Relaxed structures from a DFT study of the bcc Mo(110) / D513 Cu2Al3(11-20) junction

They can include metastable forms and reference structures, such as a clean host or a free molecule. Learned potentials proposed many of the starting structures, and made any amorphous part.

The stack (30 Al, 20 Cu and 55 Mo atoms), relaxed in r2SCAN under constraints:
105
Lattice="5.1083 0 0 0 14.4936 0 0 0 33" pbc="T T F"
Mo 3.715 0.659 6.5
Mo 0.929 1.976 6.5
Mo 3.251 3.294 6.5
Mo 0.464 4.612 6.5
Mo 2.786 5.929 6.5
Mo 0 7.247 6.5
Mo 2.322 8.564 6.5
Mo 4.644 9.882 6.5
Mo 1.858 11.2 6.5
Mo 4.18 12.517 6.5
Mo 1.393 13.835 6.5
Mo 0 0 8.769
Mo 2.322 1.318 8.769
Mo 4.644 2.635 8.769
Mo 1.858 3.953 8.769
Mo 4.18 5.27 8.769
Mo 1.393 6.588 8.769
Mo 3.715 7.906 8.769
Mo 0.929 9.223 8.769
Mo 3.251 10.541 8.769
Mo 0.464 11.858 8.769
Mo 2.786 13.176 8.769
Mo 3.712 0.659 11.031
Mo 0.924 1.976 11.033
Mo 3.249 3.297 11.035
Mo 0.461 4.613 11.038
Mo 2.783 5.931 11.041
Mo 0.002 7.243 11.04
Mo 2.324 8.563 11.038
Mo 4.647 9.88 11.038
Mo 1.862 11.199 11.033
Mo 4.185 12.518 11.033
Mo 1.393 13.833 11.036
Mo 0.007 0.002 13.295
Mo 2.316 1.317 13.287
Mo 4.633 2.632 13.285
Mo 1.838 3.946 13.294
Mo 4.167 5.273 13.312
Mo 1.39 6.585 13.309
Mo 3.731 7.905 13.31
Mo 0.938 9.225 13.292
Mo 3.267 10.544 13.29
Mo 0.471 11.855 13.295
Mo 2.786 13.175 13.292
Mo 3.698 0.666 15.504
Mo 3.207 3.306 15.515
Mo 0.427 4.593 15.537
Mo 2.334 8.592 15.499
Mo 4.219 12.509 15.527
Mo 0.912 1.955 15.607
Mo 2.728 5.952 15.561
Mo 0.024 7.225 15.594
Mo 4.697 9.869 15.576
Mo 1.91 11.195 15.554
Mo 1.408 13.828 15.559
Al 5.081 0.235 17.705
Al 4.121 5.314 17.695
Al 3.633 7.98 17.674
Cu 0.539 11.992 17.675
Al 2.859 13.025 17.74
Cu 2.395 1.035 17.814
Cu 4.467 2.79 17.751
Al 1.731 3.674 17.754
Al 1.074 9.384 17.797
Cu 3.484 10.561 17.821
Al 3.194 2.163 19.835
Al 1.312 6.993 19.759
Cu 2.079 11.631 19.781
Al 5.088 4.363 19.945
Cu 2.467 4.599 19.928
Cu 3.916 6.77 19.85
Al 2.953 9.233 19.884
Al 4.672 11.676 19.896
Al 1.3 14.088 19.912
Cu 3.854 14.199 19.888
Cu 2.319 0.838 21.889
Al 4.901 0.866 21.933
Cu 3.972 3.289 21.931
Al 4.864 8.052 21.884
Al 1.228 10.487 21.912
Cu 3.829 10.467 21.93
Al 3.036 12.89 21.867
Al 1.393 3.242 21.95
Al 3.12 5.707 21.964
Cu 2.259 8.094 21.966
Al 3.096 2.05 23.971
Cu 2.267 4.441 23.971
Al 4.879 4.496 23.971
Al 1.313 6.851 23.971
Cu 3.925 6.906 23.971
Al 3.096 9.297 23.971
Cu 2.267 11.688 23.971
Al 4.879 11.743 23.971
Al 1.313 14.097 23.971
Cu 3.925 14.153 23.971
Cu 2.267 0.817 25.995
Al 4.879 0.873 25.995
Al 1.313 3.227 25.995
Cu 3.925 3.283 25.995
Al 3.096 5.674 25.995
Cu 2.267 8.064 25.995
Al 4.879 8.12 25.995
Al 1.313 10.474 25.995
Cu 3.925 10.53 25.995
Al 3.096 12.92 25.995

The stack (30 Al, 20 Cu and 55 Mo atoms), relaxed in r2SCAN under constraints:
105
Lattice="5.1083 0 0 0 14.4936 0 0 0 33" pbc="T T F"
Mo 3.715 0.659 6.5
Mo 0.929 1.976 6.5
Mo 3.251 3.294 6.5
Mo 0.464 4.612 6.5
Mo 2.786 5.929 6.5
Mo 0 7.247 6.5
Mo 2.322 8.564 6.5
Mo 4.644 9.882 6.5
Mo 1.858 11.2 6.5
Mo 4.18 12.517 6.5
Mo 1.393 13.835 6.5
Mo 0 0 8.769
Mo 2.322 1.318 8.769
Mo 4.644 2.635 8.769
Mo 1.858 3.953 8.769
Mo 4.18 5.27 8.769
Mo 1.393 6.588 8.769
Mo 3.715 7.906 8.769
Mo 0.929 9.223 8.769
Mo 3.251 10.541 8.769
Mo 0.464 11.858 8.769
Mo 2.786 13.176 8.769
Mo 3.714 0.658 11.032
Mo 0.925 1.978 11.026
Mo 3.249 3.299 11.033
Mo 0.466 4.613 11.04
Mo 2.785 5.93 11.041
Mo 0 7.244 11.044
Mo 2.327 8.561 11.043
Mo 4.648 9.878 11.04
Mo 1.862 11.196 11.036
Mo 4.181 12.512 11.031
Mo 1.396 13.832 11.029
Mo 2.321 1.315 13.277
Mo 4.627 2.637 13.287
Mo 1.843 3.953 13.297
Mo 4.182 5.261 13.319
Mo 1.404 6.59 13.309
Mo 3.719 7.902 13.309
Mo 0.944 9.225 13.3
Mo 3.257 10.537 13.301
Mo 0.473 11.857 13.287
Mo 2.785 13.168 13.287
Mo 5.099 14.488 13.278
Mo 3.7 0.65 15.545
Mo 0.887 1.971 15.473
Mo 0.01 7.262 15.527
Mo 4.66 9.909 15.513
Mo 4.212 12.522 15.543
Mo 1.408 13.826 15.518
Mo 3.241 3.276 15.591
Mo 0.481 4.582 15.58
Mo 2.778 5.898 15.555
Mo 2.36 8.547 15.618
Mo 1.899 11.19 15.58
Al 2.236 1.665 17.667
Al 1.223 6.446 17.704
Al 0.862 9.289 17.701
Cu 2.844 13.364 17.662
Al 0.043 14.422 17.723
Cu 4.659 2.409 17.801
Al 3.82 4.844 17.799
Cu 3.697 7.381 17.784
Al 3.378 10.774 17.796
Cu 0.66 11.97 17.794
Cu 0.989 1.244 19.837
Al 0.287 3.659 19.773
Cu 4.762 6.069 19.82
Al 3.429 8.753 19.803
Cu 4.355 13.126 19.8
Al 3.543 1.089 19.901
Al 0.149 10.745 19.867
Al 1.823 13.212 19.872
Cu 0.934 8.355 19.984
Al 2.252 6.191 20.11
Cu 4.527 2.348 21.884
Al 2.004 2.382 21.905
Al 3.607 4.741 21.912
Cu 1.08 4.786 21.882
Cu 0.929 12.016 21.911
Al 3.446 12.012 21.914
Al 0.167 14.427 21.854
Al 0.131 7.192 21.962
Al 1.954 9.614 21.965
Cu 4.474 9.61 21.958
Al 3.509 1.124 23.962
Cu 1.013 1.18 23.962
Al 0.184 3.571 23.962
Al 1.967 6.017 23.962
Cu 4.463 5.961 23.962
Cu 1.013 8.427 23.962
Al 3.509 8.371 23.962
Al 0.184 10.817 23.962
Cu 4.463 13.208 23.962
Al 1.967 13.264 23.962
Cu 4.463 2.338 25.986
Al 1.967 2.393 25.986
Al 3.509 4.748 25.986
Cu 1.013 4.803 25.986
Al 0.184 7.194 25.986
Al 1.967 9.64 25.986
Cu 4.463 9.585 25.986
Al 3.509 11.995 25.986
Cu 1.013 12.05 25.986
Al 0.184 14.441 25.986

The stack (30 Al, 20 Cu and 55 Mo atoms), relaxed in r2SCAN under constraints:
105
Lattice="5.1083 0 0 0 14.4936 0 0 0 33" pbc="T T F"
Mo 3.715 0.659 6.5
Mo 0.929 1.976 6.5
Mo 3.251 3.294 6.5
Mo 0.464 4.612 6.5
Mo 2.786 5.929 6.5
Mo 0 7.247 6.5
Mo 2.322 8.564 6.5
Mo 4.644 9.882 6.5
Mo 1.858 11.2 6.5
Mo 4.18 12.517 6.5
Mo 1.393 13.835 6.5
Mo 0 0 8.769
Mo 2.322 1.318 8.769
Mo 4.644 2.635 8.769
Mo 1.858 3.953 8.769
Mo 4.18 5.27 8.769
Mo 1.393 6.588 8.769
Mo 3.715 7.906 8.769
Mo 0.929 9.223 8.769
Mo 3.251 10.541 8.769
Mo 0.464 11.858 8.769
Mo 2.786 13.176 8.769
Mo 3.719 0.656 11.022
Mo 0.933 1.978 11.024
Mo 3.249 3.3 11.024
Mo 0.459 4.62 11.031
Mo 2.776 5.94 11.041
Mo 5.101 7.255 11.046
Mo 2.318 8.569 11.046
Mo 1.861 11.19 11.041
Mo 4.186 12.507 11.032
Mo 1.4 13.828 11.032
Mo 4.643 9.878 11.052
Mo 0.033 0.004 13.27
Mo 2.339 1.324 13.268
Mo 4.643 2.635 13.266
Mo 1.844 3.953 13.281
Mo 4.145 5.271 13.288
Mo 1.376 6.596 13.308
Mo 3.686 7.913 13.325
Mo 0.906 9.237 13.35
Mo 3.269 10.528 13.337
Mo 0.492 11.85 13.298
Mo 2.803 13.177 13.279
Mo 3.764 0.657 15.492
Mo 0.955 1.972 15.539
Mo 3.234 3.289 15.525
Mo 0.431 4.575 15.491
Mo 4.973 7.236 15.508
Mo 4.298 12.506 15.455
Mo 2.658 5.939 15.611
Mo 2.284 8.616 15.609
Mo 1.894 11.24 15.597
Mo 1.484 13.864 15.554
Mo 4.632 9.878 15.698
Al 4.268 5.284 17.649
Al 0.081 0.291 17.717
Cu 2.469 1.192 17.667
Al 1.863 3.745 17.749
Al 3.081 12.88 17.671
Cu 4.571 2.746 17.767
Cu 3.455 7.63 17.776
Al 0.929 7.66 17.808
Cu 0.648 12.344 17.783
Al 2.127 10.121 18.024
Al 4.659 11.004 19.442
Al 2.196 5.976 19.538
Cu 1.027 1.717 19.733
Al 0.162 4.066 19.815
Cu 4.71 6.532 19.819
Cu 4.391 13.514 19.809
Al 1.826 13.759 19.816
Al 3.551 1.58 19.853
Cu 0.87 8.945 19.945
Al 3.377 8.705 20.04
Al 0.139 0.398 21.783
Al 1.992 2.864 21.832
Cu 1.053 5.283 21.821
Cu 4.486 10.11 21.85
Cu 0.871 12.48 21.808
Cu 4.505 2.816 21.852
Al 3.558 5.272 21.858
Al 0.239 7.675 21.902
Al 1.947 10.115 21.888
Al 3.411 12.473 21.86
Al 3.49 1.608 23.893
Cu 0.993 1.663 23.893
Al 0.164 4.054 23.893
Cu 4.444 6.445 23.893
Al 1.947 6.5 23.893
Cu 0.993 8.91 23.893
Al 3.49 8.855 23.893
Al 0.164 11.301 23.893
Al 1.947 13.747 23.893
Cu 4.444 13.692 23.893
Al 0.164 0.431 25.917
Cu 4.444 2.821 25.917
Al 1.947 2.877 25.917
Al 3.49 5.231 25.917
Cu 0.993 5.287 25.917
Al 0.164 7.678 25.917
Al 1.947 10.124 25.917
Cu 4.444 10.068 25.917
Cu 0.993 12.534 25.917
Al 3.49 12.478 25.917

The stack (30 Al, 20 Cu and 55 Mo atoms), relaxed in r2SCAN under constraints:
105
Lattice="5.1083 0 0 0 14.4936 0 0 0 33" pbc="T T F"
Mo 3.715 0.659 6.5
Mo 0.929 1.976 6.5
Mo 3.251 3.294 6.5
Mo 0.464 4.612 6.5
Mo 2.786 5.929 6.5
Mo 0 7.247 6.5
Mo 2.322 8.564 6.5
Mo 4.644 9.882 6.5
Mo 1.858 11.2 6.5
Mo 4.18 12.517 6.5
Mo 1.393 13.835 6.5
Mo 0 0 8.769
Mo 2.322 1.318 8.769
Mo 4.644 2.635 8.769
Mo 1.858 3.953 8.769
Mo 4.18 5.27 8.769
Mo 1.393 6.588 8.769
Mo 3.715 7.906 8.769
Mo 0.929 9.223 8.769
Mo 3.251 10.541 8.769
Mo 0.464 11.858 8.769
Mo 2.786 13.176 8.769
Mo 3.72 0.663 11.038
Mo 0.93 1.978 11.039
Mo 3.25 3.297 11.037
Mo 0.463 4.612 11.034
Mo 2.785 5.932 11.038
Mo 5.106 7.246 11.036
Mo 2.319 8.564 11.039
Mo 4.643 9.877 11.032
Mo 1.858 11.197 11.033
Mo 4.183 12.517 11.037
Mo 1.397 13.836 11.032
Mo 0.01 0.001 13.29
Mo 2.325 1.324 13.298
Mo 4.659 2.646 13.299
Mo 1.853 3.953 13.297
Mo 4.173 5.274 13.295
Mo 1.371 6.581 13.295
Mo 3.704 7.914 13.313
Mo 0.924 9.217 13.301
Mo 3.26 10.541 13.307
Mo 0.468 11.853 13.281
Mo 2.802 13.175 13.285
Mo 3.762 0.651 15.502
Mo 3.24 3.305 15.512
Mo 2.747 5.948 15.511
Mo 1.873 11.194 15.486
Mo 1.458 13.794 15.508
Mo 0.948 1.982 15.606
Mo 0.444 4.627 15.617
Mo 5.054 7.266 15.562
Mo 2.236 8.59 15.555
Mo 4.633 9.886 15.605
Mo 4.223 12.499 15.584
Al 0.132 0.023 17.616
Al 2.551 1.293 17.737
Al 1.329 6.383 17.744
Al 3.7 8.192 17.729
Cu 3.056 10.643 17.736
Al 4.65 3.162 17.787
Cu 1.991 3.773 17.802
Cu 4.014 5.687 17.809
Al 0.508 11.634 17.773
Cu 2.983 13.291 17.781
Al 1.221 9.596 19.722
Cu 1.681 14.366 19.73
Al 2.741 11.952 19.822
Al 0.983 2.337 19.894
Cu 3.552 2.354 19.932
Al 2.915 4.783 19.855
Al 4.845 7.096 19.933
Cu 2.257 7.221 19.899
Cu 3.798 9.5 19.884
Al 4.3 14.369 20.004
Al 2.699 1.032 21.873
Cu 2.056 3.487 21.898
Al 1.158 5.902 21.934
Cu 3.742 5.961 21.923
Al 2.924 8.369 21.937
Al 4.708 10.721 21.898
Cu 2.107 10.761 21.922
Al 1.026 13.143 21.879
Al 4.643 3.539 21.951
Cu 3.633 13.092 21.981
Al 1.094 2.251 23.971
Cu 3.706 2.307 23.971
Al 2.877 4.697 23.971
Cu 2.048 7.088 23.971
Al 4.66 7.144 23.971
Al 1.094 9.498 23.971
Cu 3.706 9.553 23.971
Al 2.877 11.944 23.971
Cu 2.048 14.335 23.971
Al 4.66 14.39 23.971
Al 2.877 1.074 25.995
Cu 2.048 3.465 25.995
Al 4.66 3.52 25.995
Al 1.094 5.874 25.995
Cu 3.706 5.93 25.995
Al 2.877 8.321 25.995
Cu 2.048 10.711 25.995
Al 4.66 10.767 25.995
Al 1.094 13.121 25.995
Cu 3.706 13.177 25.995

The stack (30 Al, 20 Cu and 55 Mo atoms), relaxed in r2SCAN under constraints:
105
Lattice="5.1083 0 0 0 14.4936 0 0 0 33" pbc="T T F"
Mo 3.715 0.659 6.5
Mo 0.929 1.976 6.5
Mo 3.251 3.294 6.5
Mo 0.464 4.612 6.5
Mo 2.786 5.929 6.5
Mo 0 7.247 6.5
Mo 2.322 8.564 6.5
Mo 4.644 9.882 6.5
Mo 1.858 11.2 6.5
Mo 4.18 12.517 6.5
Mo 1.393 13.835 6.5
Mo 0 0 8.769
Mo 2.322 1.318 8.769
Mo 4.644 2.635 8.769
Mo 1.858 3.953 8.769
Mo 4.18 5.27 8.769
Mo 1.393 6.588 8.769
Mo 3.715 7.906 8.769
Mo 0.929 9.223 8.769
Mo 3.251 10.541 8.769
Mo 0.464 11.858 8.769
Mo 2.786 13.176 8.769
Mo 3.714 0.656 11.031
Mo 0.926 1.972 11.026
Mo 3.246 3.294 11.021
Mo 0.459 4.615 11.033
Mo 2.781 5.936 11.028
Mo 5.108 7.255 11.041
Mo 2.324 8.57 11.046
Mo 4.648 9.885 11.044
Mo 1.864 11.197 11.045
Mo 4.187 12.515 11.039
Mo 1.398 13.831 11.034
Mo 0.001 0.009 13.299
Mo 2.323 1.317 13.284
Mo 4.631 2.633 13.281
Mo 1.832 3.954 13.27
Mo 4.17 5.262 13.274
Mo 1.384 6.596 13.29
Mo 3.704 7.915 13.312
Mo 0.955 9.223 13.336
Mo 3.27 10.537 13.318
Mo 0.481 11.862 13.301
Mo 2.794 13.179 13.297
Mo 0.879 1.999 15.55
Mo 3.206 3.311 15.501
Mo 2.687 5.962 15.473
Mo 5.107 7.168 15.531
Mo 4.738 9.828 15.545
Mo 4.252 12.51 15.517
Mo 3.665 0.685 15.571
Mo 0.393 4.574 15.565
Mo 1.949 11.249 15.608
Mo 1.412 13.872 15.551
Mo 2.373 8.598 15.683
Al 0.191 0.535 17.748
Al 3.768 5.434 17.736
Al 2.971 13.17 17.71
Cu 4.416 2.904 17.802
Al 1.824 3.314 17.797
Cu 1.153 5.925 17.789
Al 4.626 8.193 17.825
Cu 3.709 10.656 17.769
Al 1.291 10.216 17.938
Cu 0.523 12.598 17.865
Cu 0.775 1.938 19.831
Al 3.289 1.861 19.801
Al 0.155 4.384 19.75
Cu 4.385 6.765 19.878
Al 3.164 9.24 19.888
Al 4.871 11.478 19.876
Cu 4.169 13.923 19.866
Al 1.646 13.971 19.929
Al 1.878 6.769 19.956
Cu 0.679 9.054 20.023
Al 5.009 0.687 21.885
Al 1.782 3.091 21.9
Cu 4.308 3.1 21.856
Cu 0.799 5.491 21.916
Al 3.32 5.476 21.902
Cu 4.196 10.306 21.945
Al 3.208 12.73 21.94
Cu 0.683 12.764 21.919
Al 5.03 7.887 21.988
Al 1.678 10.361 21.969
Al 3.253 1.844 23.97
Cu 0.757 1.9 23.97
Al 5.037 4.29 23.97
Al 1.711 6.737 23.97
Cu 4.207 6.681 23.97
Cu 0.757 9.146 23.97
Al 3.253 9.091 23.97
Al 5.037 11.537 23.97
Cu 4.207 13.928 23.97
Al 1.711 13.983 23.97
Al 5.037 0.667 25.994
Al 1.711 3.113 25.994
Cu 4.207 3.058 25.994
Cu 0.757 5.523 25.994
Al 3.253 5.468 25.994
Al 5.037 7.914 25.994
Cu 4.207 10.305 25.994
Al 1.711 10.36 25.994
Al 3.253 12.714 25.994
Cu 0.757 12.77 25.994

The stack (30 Al, 20 Cu and 55 Mo atoms), relaxed in r2SCAN under constraints:
105
Lattice="5.1083 0 0 0 14.4936 0 0 0 33" pbc="T T F"
Mo 3.715 0.659 6.5
Mo 0.929 1.976 6.5
Mo 3.251 3.294 6.5
Mo 0.464 4.612 6.5
Mo 2.786 5.929 6.5
Mo 0 7.247 6.5
Mo 2.322 8.564 6.5
Mo 4.644 9.882 6.5
Mo 1.858 11.2 6.5
Mo 4.18 12.517 6.5
Mo 1.393 13.835 6.5
Mo 0 0 8.769
Mo 2.322 1.318 8.769
Mo 4.644 2.635 8.769
Mo 1.858 3.953 8.769
Mo 4.18 5.27 8.769
Mo 1.393 6.588 8.769
Mo 3.715 7.906 8.769
Mo 0.929 9.223 8.769
Mo 3.251 10.541 8.769
Mo 0.464 11.858 8.769
Mo 2.786 13.176 8.769
Mo 3.707 0.664 11.043
Mo 0.925 1.978 11.042
Mo 3.251 3.29 11.05
Mo 0.468 4.603 11.038
Mo 2.794 5.919 11.033
Mo 0.008 7.242 11.034
Mo 2.326 8.559 11.027
Mo 4.645 9.882 11.03
Mo 1.852 11.198 11.028
Mo 4.173 12.52 11.036
Mo 1.383 13.84 11.039
Mo 5.092 0.007 13.303
Mo 2.292 1.322 13.313
Mo 4.627 2.65 13.341
Mo 1.881 3.939 13.328
Mo 4.216 5.265 13.298
Mo 1.413 6.587 13.282
Mo 3.744 7.906 13.281
Mo 0.94 9.226 13.284
Mo 3.246 10.532 13.283
Mo 0.45 11.859 13.286
Mo 2.748 13.168 13.285
Mo 3.575 0.655 15.484
Mo 2.931 5.888 15.45
Mo 2.391 8.529 15.512
Mo 4.651 9.882 15.536
Mo 4.119 12.501 15.483
Mo 0.897 2.02 15.595
Mo 0.527 4.653 15.598
Mo 0.1 7.274 15.588
Mo 1.826 11.182 15.565
Mo 1.267 13.847 15.611
Mo 3.254 3.285 15.687
Al 1.003 9.162 17.633
Al 1.812 6.301 17.688
Al 0.399 11.919 17.693
Al 2.846 13.155 17.687
Al 4.705 0.879 17.752
Cu 2.111 1.06 17.777
Cu 4.44 5.719 17.781
Cu 3.751 8.173 17.808
Cu 3.245 10.621 17.807
Al 0.755 3.443 17.966
Al 3.766 4.424 19.682
Al 0.863 14.014 19.723
Al 0.454 7.052 19.81
Cu 4.859 9.535 19.804
Cu 3.374 14.388 19.842
Cu 4.854 2.144 19.929
Cu 3.035 6.853 19.86
Al 2.306 9.363 19.917
Al 3.972 11.917 19.855
Al 2.246 2.176 20
Cu 4.688 5.775 21.84
Al 3.975 8.208 21.84
Al 4.054 1.004 21.936
Al 0.668 3.413 21.902
Cu 3.196 3.431 21.939
Al 2.11 5.802 21.908
Cu 3.231 10.642 21.897
Al 0.716 10.679 21.874
Al 2.278 13.085 21.904
Cu 4.878 13.097 21.884
Al 2.212 2.177 23.942
Cu 4.824 2.233 23.942
Al 3.995 4.623 23.942
Cu 3.166 7.014 23.942
Al 0.67 7.07 23.942
Al 2.212 9.424 23.942
Cu 4.824 9.479 23.942
Al 3.995 11.87 23.942
Al 0.67 14.316 23.942
Cu 3.166 14.261 23.942
Al 3.995 1 25.966
Al 0.67 3.446 25.966
Cu 3.166 3.391 25.966
Al 2.212 5.801 25.966
Cu 4.824 5.856 25.966
Al 3.995 8.247 25.966
Cu 3.166 10.637 25.966
Al 0.67 10.693 25.966
Al 2.212 13.047 25.966
Cu 4.824 13.103 25.966

The stack (33 Al, 22 Cu and 55 Mo atoms), relaxed in r2SCAN under constraints:
110
Lattice="5.1083 0 0 0 14.4936 0 0 0 33" pbc="T T F"
Mo 3.715 0.659 6.5
Mo 0.929 1.976 6.5
Mo 3.251 3.294 6.5
Mo 0.464 4.612 6.5
Mo 2.786 5.929 6.5
Mo 0 7.247 6.5
Mo 2.322 8.564 6.5
Mo 4.644 9.882 6.5
Mo 1.858 11.2 6.5
Mo 4.18 12.517 6.5
Mo 1.393 13.835 6.5
Mo 0 0 8.769
Mo 2.322 1.318 8.769
Mo 4.644 2.635 8.769
Mo 1.858 3.953 8.769
Mo 4.18 5.27 8.769
Mo 1.393 6.588 8.769
Mo 3.715 7.906 8.769
Mo 0.929 9.223 8.769
Mo 3.251 10.541 8.769
Mo 0.464 11.858 8.769
Mo 2.786 13.176 8.769
Mo 3.711 0.644 11.045
Mo 0.926 1.958 11.036
Mo 3.251 3.284 11.029
Mo 0.468 4.603 11.022
Mo 2.789 5.935 11.021
Mo 0.002 7.26 11.026
Mo 2.326 8.584 11.037
Mo 4.647 9.895 11.048
Mo 1.859 11.207 11.056
Mo 4.178 12.515 11.054
Mo 1.389 13.823 11.054
Mo 4.2 5.266 13.249
Mo 1.396 6.608 13.244
Mo 2.322 1.296 13.302
Mo 4.623 2.612 13.286
Mo 1.86 3.928 13.263
Mo 3.734 7.938 13.289
Mo 0.928 9.244 13.314
Mo 3.259 10.553 13.34
Mo 0.456 11.856 13.344
Mo 2.789 13.17 13.343
Mo 5.094 14.475 13.325
Mo 2.799 5.946 15.348
Mo 0.939 1.945 15.494
Mo 0.499 4.578 15.455
Mo 0.03 7.26 15.547
Mo 2.29 8.588 15.549
Mo 3.698 0.666 15.643
Mo 3.232 3.308 15.57
Mo 1.854 11.197 15.616
Mo 1.375 13.826 15.583
Mo 4.644 9.872 15.66
Mo 4.175 12.526 15.651
Al 4.169 5.422 17.401
Al 4.785 2.611 17.596
Al 1.641 6.131 17.606
Cu 3.48 7.883 17.648
Al 2.252 1.628 17.808
Al 3.125 10.374 17.841
Al 0.436 11.652 17.841
Al 2.682 13.245 17.785
Al 0.016 14.407 17.879
Al 0.812 8.82 17.952
Cu 2.949 3.912 18.664
Cu 0.565 4.355 18.963
Cu 5.034 6.769 19.107
Cu 3.936 12.694 19.936
Cu 2.212 10.263 20.23
Al 4.763 10.339 20.177
Al 2.988 0.45 20.271
Cu 0.437 0.526 20.343
Al 3.215 7.897 20.261
Al 1.385 12.691 20.278
Cu 1.868 2.688 20.353
Al 4.471 2.791 20.364
Cu 3.959 5.244 20.609
Al 1.596 5.7 20.677
Cu 0.785 8.211 20.673
Al 3.129 11.511 22.339
Al 4.793 13.73 22.318
Cu 3.93 1.591 22.448
Cu 0.484 4.16 22.391
Al 4.789 6.656 22.39
Cu 4.16 9.098 22.366
Cu 0.615 11.384 22.393
Al 1.413 1.647 22.49
Al 2.991 4.011 22.519
Al 1.687 9.14 22.666
Cu 0.561 0.529 24.463
Al 3.057 0.473 24.463
Al 4.84 2.919 24.463
Cu 4.011 5.31 24.463
Al 1.515 5.366 24.463
Al 3.057 7.72 24.463
Cu 0.561 7.775 24.463
Al 4.84 10.166 24.463
Al 1.515 12.612 24.463
Cu 4.011 12.557 24.463
Al 1.515 1.742 26.487
Cu 4.011 1.687 26.487
Al 3.057 4.096 26.487
Cu 0.561 4.152 26.487
Al 4.84 6.543 26.487
Cu 4.011 8.933 26.487
Al 1.515 8.989 26.487
Al 3.057 11.343 26.487
Cu 0.561 11.399 26.487
Al 4.84 13.789 26.487

One of the parted halves (55 Mo atoms), relaxed in r2SCAN with the first 22 atoms held:
55
Lattice="5.1083 0 0 0 14.4936 0 0 0 33" pbc="T T F"
Mo 3.715 0.659 6.5
Mo 0.929 1.976 6.5
Mo 3.251 3.294 6.5
Mo 0.464 4.612 6.5
Mo 2.786 5.929 6.5
Mo 0 7.247 6.5
Mo 2.322 8.564 6.5
Mo 4.644 9.882 6.5
Mo 1.858 11.2 6.5
Mo 4.18 12.517 6.5
Mo 1.393 13.835 6.5
Mo 0 0 8.769
Mo 2.322 1.318 8.769
Mo 4.644 2.635 8.769
Mo 1.858 3.953 8.769
Mo 4.18 5.27 8.769
Mo 1.393 6.588 8.769
Mo 3.715 7.906 8.769
Mo 0.929 9.223 8.769
Mo 3.251 10.541 8.769
Mo 0.464 11.858 8.769
Mo 2.786 13.176 8.769
Mo 3.715 0.659 11.036
Mo 0.929 1.976 11.035
Mo 3.251 3.294 11.036
Mo 0.464 4.611 11.036
Mo 2.786 5.929 11.036
Mo 0 7.247 11.035
Mo 2.322 8.564 11.036
Mo 4.644 9.882 11.035
Mo 1.858 11.2 11.036
Mo 4.18 12.517 11.036
Mo 1.393 13.835 11.035
Mo 0 0 13.306
Mo 2.322 1.317 13.306
Mo 4.644 2.635 13.306
Mo 1.857 3.953 13.306
Mo 4.179 5.27 13.306
Mo 1.393 6.588 13.306
Mo 3.715 7.906 13.306
Mo 0.929 9.223 13.306
Mo 3.251 10.541 13.306
Mo 0.465 11.858 13.306
Mo 2.786 13.176 13.306
Mo 3.715 0.659 15.486
Mo 0.929 1.977 15.487
Mo 3.251 3.294 15.487
Mo 0.464 4.612 15.486
Mo 2.786 5.929 15.487
Mo 0 7.247 15.486
Mo 2.322 8.564 15.487
Mo 4.644 9.882 15.487
Mo 1.858 11.2 15.487
Mo 4.179 12.517 15.486
Mo 1.393 13.835 15.487

One of the parted halves (30 Al and 20 Cu atoms), relaxed in r2SCAN with the first 20 atoms held:
50
Lattice="5.1083 0 0 0 14.4936 0 0 0 33" pbc="T T F"
Al 3.096 2.05 23.971
Cu 2.267 4.441 23.971
Al 4.879 4.496 23.971
Al 1.313 6.851 23.971
Cu 3.925 6.906 23.971
Al 3.096 9.297 23.971
Cu 2.267 11.688 23.971
Al 4.879 11.743 23.971
Al 1.313 14.097 23.971
Cu 3.925 14.153 23.971
Cu 2.267 0.817 25.995
Al 4.879 0.873 25.995
Al 1.313 3.227 25.995
Cu 3.925 3.283 25.995
Al 3.096 5.674 25.995
Cu 2.267 8.064 25.995
Al 4.879 8.12 25.995
Al 1.313 10.474 25.995
Cu 3.925 10.53 25.995
Al 3.096 12.92 25.995
Al 3.093 5.672 17.71
Al 3.098 12.919 17.71
Al 4.869 0.888 17.844
Al 1.32 3.209 17.845
Al 4.869 8.135 17.845
Al 1.321 10.455 17.845
Cu 2.345 0.841 17.879
Cu 3.844 3.256 17.879
Cu 2.346 8.087 17.88
Cu 3.844 10.503 17.879
Al 4.885 4.483 19.821
Al 1.304 6.862 19.822
Al 4.885 11.729 19.822
Al 1.305 14.109 19.821
Al 3.096 2.049 19.888
Cu 2.302 4.477 19.905
Cu 3.887 6.867 19.905
Al 3.096 9.296 19.887
Cu 2.302 11.725 19.905
Cu 3.888 14.114 19.906
Cu 2.288 0.822 21.918
Al 4.888 0.855 21.914
Al 1.303 3.244 21.915
Cu 3.902 3.277 21.918
Al 3.095 5.673 21.941
Cu 2.288 8.069 21.918
Al 4.888 8.102 21.914
Al 1.303 10.491 21.914
Cu 3.903 10.524 21.919
Al 3.095 12.92 21.941
